Relaxed crystal structures

La3Po4 (I-43d), relaxed in r2SCAN:
{"group": "I-43d", "cell": {"a": 9.962}, "sites": [["Po", "16c", 0.0749, 0.0749, 0.0749], ["La", "12a", 0.375, 0, 0.25]]}

Ac3Te4 (I-43d), relaxed in r2SCAN:
{"group": "I-43d", "cell": {"a": 10.008}, "sites": [["Te", "16c", 0.0755, 0.0755, 0.0755], ["Ac", "12a", 0.375, 0, 0.25]]}

Ac3Po4 (I-43d), relaxed in r2SCAN:
{"group": "I-43d", "cell": {"a": 10.254}, "sites": [["Po", "16c", 0.0754, 0.0754, 0.0754], ["Ac", "12a", 0.375, 0, 0.25]]}

Y3Te4 (I-43d), no spin, relaxed in r2SCAN:
{"group": "I-43d", "cell": {"a": 9.351}, "sites": [["Te", "16c", 0.0693, 0.0693, 0.0693], ["Y", "12a", 0.375, 0, 0.25]]}

La3Po4 (Cmmm), relaxed in r2SCAN:
{"group": "Cmmm", "cell": {"a": 13.075, "b": 9.391, "c": 4.691}, "sites": [["La", "2b", 0.5, 0, 0], ["La", "4f", 0.25, 0.25, 0.5], ["Po", "4g", 0.2416, 0, 0], ["Po", "4j", 0, 0.2481, 0.5]]}

La3Po4 (I41/amd), relaxed in r2SCAN:
{"group": "I4_1/amd", "origin": 2, "cell": {"a": 10.496, "c": 10.127}, "sites": [["La", "4a", 0, 0.75, 0.125], ["La", "8d", 0, 0, 0.5], ["Po", "16h", 0, 0.0614, 0.1811]]}
